Relaxed point defects in Zr4TiN5 (I4/m)

Each is one defect in a periodic cell, named by the atoms that it adds and removes. Nearby atoms may have rearranged, and its site needn't be the most stable one. Unless it was free, the lattice is the bulk crystal's, which may come from another functional.

One Zr vacancy (N40Ti8Zr31), relaxed in r2SCAN:
79
Lattice="-7.1591 7.1591 0 7.1591 0 9.0606 14.3183 14.3183 18.1213" pbc="T T T"
Zr -5.033 7.959 2.209
N -1.463 4.285 2.261
N 3.586 3.587 4.54
N 0.708 5.056 4.519
N -2.105 6.461 4.528
Zr -2.86 8.612 4.541
Zr 1.451 2.859 4.593
N 4.296 1.47 6.801
Ti 3.611 3.56 6.839
Zr 0.74 5.048 6.801
N 2.887 5.701 6.8
N 0.007 7.167 6.803
N -1.463 11.444 6.8
Zr 2.126 7.959 6.852
Zr -0.662 9.305 6.851
N 6.389 2.074 9.061
N 3.617 3.565 9.061
Zr 5.783 4.267 9.061
Zr 2.868 5.658 9.061
N 5.046 6.46 9.061
Ti 0.074 7.253 9.061
N 2.123 7.789 9.061
Zr 4.22 8.655 9.061
N 0.656 12.322 9.061
Ti 3.51 10.73 11.204
Zr 7.903 4.969 11.285
Zr 5.028 6.438 11.314
N 7.151 7.159 11.32
N 4.277 8.644 11.328
Zr 6.413 9.313 11.317
N 5.679 11.455 11.325
N 2.876 12.839 11.322
Zr 2.117 15.026 11.323
N 8.644 2.889 11.398
Zr 8.61 10.018 13.528
Zr 10.011 5.713 13.597
Ti 7.169 7.187 13.574
N 9.273 7.868 13.607
N 6.456 9.273 13.604
Zr 5.728 11.465 13.592
N 7.867 12.215 13.602
N 5.054 13.62 13.593
Zr 4.299 15.771 13.581
N 8.644 10.048 15.784
Zr 12.187 6.438 15.868
N 11.436 8.644 15.854
Zr 7.903 12.128 15.897
N 10.035 12.839 15.859
N 7.151 14.319 15.862
Zr 9.276 15.026 15.859
Zr 6.413 16.472 15.865
N 5.679 18.614 15.857
Ti 10.669 10.73 15.978
N 13.58 9.276 18.121
N 10.789 10.768 18.121
Zr 12.941 11.475 18.121
Zr 9.965 12.796 18.121
N 12.208 13.614 18.121
Ti 7.163 14.399 18.121
N 9.25 14.989 18.121
Zr 11.404 15.753 18.121
Zr 8.601 17.171 18.121
N 7.884 19.411 18.121
Zr 13.656 16.464 20.33
Ti 10.77 17.878 20.343
N 15.791 10.037 20.361
Zr 15.059 12.207 20.381
Zr 12.184 13.599 20.376
N 14.326 14.326 20.379
N 11.455 15.788 20.381
N 10.046 20.02 20.382
Zr 17.17 12.872 22.645
N 16.432 15.027 22.636
N 13.615 16.433 22.639
N 10.745 17.905 22.642
Ti 14.328 14.346 22.668
Zr 12.887 18.624 22.651
Zr 19.344 13.599 24.927
N 15.791 17.196 24.942

One Ti vacancy (N40Ti7Zr32), relaxed in r2SCAN:
79
Lattice="-7.1591 7.1591 0 7.1591 0 9.0606 14.3183 14.3183 18.1213" pbc="T T T"
N -3.58 3.58 0
Zr -5.058 7.877 2.244
N -1.48 4.282 2.262
Zr 1.444 2.844 4.534
N 3.58 3.58 4.53
N 0.703 5.046 4.532
N -2.114 6.457 4.532
Zr -2.844 8.603 4.527
N 0 7.159 6.624
N 4.287 1.47 6.797
Zr 0.718 5.058 6.817
N 2.872 5.689 6.797
Zr 2.101 7.877 6.817
Zr -0.718 9.261 6.817
N -1.48 11.442 6.799
Ti 3.58 3.58 6.863
N 6.414 2.223 9.061
Zr 5.703 4.358 9.061
Zr 2.799 5.749 9.061
N 5.017 6.479 9.061
Ti 7.159 7.159 9.061
N 2.223 7.905 9.061
Zr 4.358 8.615 9.061
Zr 1.41 9.959 9.061
N 3.58 10.739 9.061
N 0.68 12.177 9.061
N 8.629 2.872 11.324
Zr 7.874 5.004 11.325
Zr 5.004 6.444 11.325
N 7.159 7.159 11.297
N 4.282 8.639 11.323
Zr 6.444 9.314 11.325
Ti 3.58 10.739 11.259
N 5.689 11.446 11.324
N 2.877 12.839 11.323
Zr 2.155 15.033 11.325
Ti 7.159 7.159 13.519
Zr 10.004 5.715 13.587
N 9.273 7.862 13.592
N 6.457 9.273 13.592
Zr 8.603 10.004 13.587
N 10.739 10.739 13.591
Zr 5.715 11.474 13.595
N 7.862 12.205 13.59
N 5.046 13.616 13.59
Zr 4.315 15.762 13.595
Ti 7.159 14.318 13.663
Zr 12.164 6.444 15.857
N 11.442 8.639 15.859
N 8.629 10.032 15.858
Ti 10.739 10.739 15.923
Zr 7.874 12.164 15.857
N 10.036 12.839 15.859
N 7.159 14.318 15.885
Zr 9.314 15.033 15.857
Zr 6.444 16.473 15.857
N 5.689 18.605 15.858
N 13.638 9.301 18.121
Zr 12.908 11.519 18.121
Zr 9.96 12.862 18.121
N 12.095 13.573 18.121
N 9.301 14.998 18.121
Zr 11.519 15.729 18.121
Zr 8.615 17.119 18.121
N 7.905 19.254 18.121
Ti 10.739 17.898 20.319
N 15.798 10.036 20.383
Zr 15.036 12.217 20.365
Zr 12.217 13.6 20.365
N 11.446 15.788 20.385
Zr 13.6 16.42 20.365
N 10.032 20.007 20.385
N 14.318 14.318 20.558
Zr 12.875 18.633 22.648
Zr 17.163 12.875 22.655
N 16.432 15.021 22.65
N 13.616 16.432 22.65
Zr 19.376 13.6 24.938
N 15.798 17.195 24.92

One N vacancy (N39Ti8Zr32), relaxed in r2SCAN:
79
Lattice="-7.1591 7.1591 0 7.1591 0 9.0606 14.3183 14.3183 18.1213" pbc="T T T"
N -1.466 4.283 2.265
Zr -4.996 7.888 2.265
Zr 1.431 2.836 4.519
N 3.58 3.58 4.531
N 0.715 5.043 4.529
N -2.116 6.445 4.529
Zr -2.864 8.598 4.525
Ti 0 7.159 4.57
N 4.286 1.475 6.798
Ti 3.58 3.58 6.795
Zr 0.727 5.018 6.795
N 2.873 5.685 6.798
N 0 7.159 6.766
Zr 2.141 7.886 6.795
Zr -0.727 9.3 6.795
N -1.475 11.445 6.793
Ti 0 7.159 8.92
N 6.455 2.106 9.047
N 2.106 7.864 9.047
N 3.58 3.58 9.06
Zr 5.72 4.295 9.066
Zr 2.836 5.728 9.072
N 5.043 6.445 9.062
Zr 4.295 8.598 9.066
Zr 1.431 9.995 9.072
N 0.715 12.203 9.062
N 8.644 2.885 11.326
Zr 7.887 5.018 11.326
Zr 5.018 6.431 11.326
N 7.159 7.159 11.326
N 4.283 8.625 11.326
Zr 6.431 9.3 11.326
Ti 3.58 10.739 11.326
N 5.675 11.434 11.326
N 2.876 12.853 11.326
Zr 2.141 15.046 11.326
Zr 10.023 5.72 13.586
N 9.275 7.874 13.59
N 6.445 9.275 13.59
Zr 8.598 10.023 13.586
N 10.739 10.739 13.592
Zr 5.728 11.482 13.58
N 7.864 12.212 13.605
N 5.053 13.614 13.605
Zr 4.323 15.749 13.58
Ti 7.159 14.318 13.732
Zr 12.177 6.433 15.857
N 11.445 8.634 15.854
N 8.634 10.033 15.858
Ti 10.739 10.739 15.856
Zr 7.886 12.177 15.857
N 10.033 12.844 15.854
N 7.159 14.318 15.886
Zr 9.3 15.045 15.857
Zr 6.433 16.46 15.857
N 5.685 18.604 15.858
N 13.604 9.275 18.122
N 10.739 10.739 18.12
Zr 12.887 11.482 18.132
Zr 10.023 12.879 18.127
N 12.212 13.614 18.108
Ti 7.159 14.318 18.081
N 9.275 15.033 18.122
Zr 11.482 15.749 18.132
Zr 8.598 17.182 18.127
N 7.864 19.372 18.108
N 15.784 10.035 20.386
Zr 15.047 12.155 20.386
Zr 12.155 13.59 20.386
N 11.434 15.803 20.386
Zr 13.59 16.482 20.386
Ti 10.739 17.898 20.386
N 10.044 19.993 20.386
Zr 17.154 12.887 22.641
Zr 12.879 18.613 22.646
N 16.424 15.023 22.665
N 13.614 16.424 22.665
Zr 19.336 13.592 24.916
N 15.793 17.192 24.914
